Relaxed structures from a DFT study of the gas-phase ligand exchange WO2Cl2 + AlH3 → WH(O)2Cl + AlH2Cl

They can include metastable forms and fragments. Learned potentials proposed many of the starting structures.

A free molecule (2 Cl, 2 O and 1 W atoms, singlet), relaxed in ωB97X-D3(BJ):
5
pbc="F F F"
W 0.093 -0.029 0
Cl -0.77 1.416 1.498
Cl -1.427 -0.738 -1.504
O 1.374 0.713 -0.81
O 0.73 -1.362 0.815

A free molecule (1 Cl, 1 H, 2 O and 1 W atoms, singlet), relaxed in ωB97X-D3(BJ):
5
pbc="F F F"
W 0.053 -0.024 -0.004
Cl -1.169 1.289 1.368
H -0.825 -0.487 -1.407
O 1.43 0.723 -0.635
O 0.51 -1.5 0.678

The products' complex (1 Al, 2 Cl, 3 H, 2 O and 1 W atoms, singlet), relaxed in ωB97X-D3(BJ):
9
pbc="F F F"
W 0.873 -0.259 0.931
Cl 0.291 1.121 2.616
Cl -1.712 -0.446 0.513
O 0.805 0.263 -0.755
O 2.513 -0.474 1.226
Al -0.922 0.42 -1.447
H 0.571 -1.929 1.021
H -1.106 -0.644 -2.593
H -1.313 1.946 -1.511

The reactants' complex (1 Al, 2 Cl, 3 H, 2 O and 1 W atoms, singlet), relaxed in ωB97X-D3(BJ):
9
pbc="F F F"
W 0.015 -0.299 1.071
Cl -0.267 0.769 3.061
Cl -2.025 -1.332 1.24
O 0.71 1.064 0.119
O 1.218 -1.446 1.261
Al 0.286 0.618 -1.582
H 1.481 0.026 -2.415
H -0.431 -0.774 -0.631
H -0.987 1.373 -2.123

An intermediate (1 Al, 2 Cl, 3 H, 2 O and 1 W atoms, singlet), relaxed in ωB97X-D3(BJ):
9
pbc="F F F"
W 0.133 0.571 1.138
Cl -1.523 1.629 2.315
Cl -1.736 0.18 -0.501
O 1.33 1.749 0.959
O 0.717 -0.602 2.202
Al -0.049 -0.834 -1.59
H 0.428 0.052 -2.795
H -0.198 -2.394 -1.486
H 0.898 -0.352 -0.242
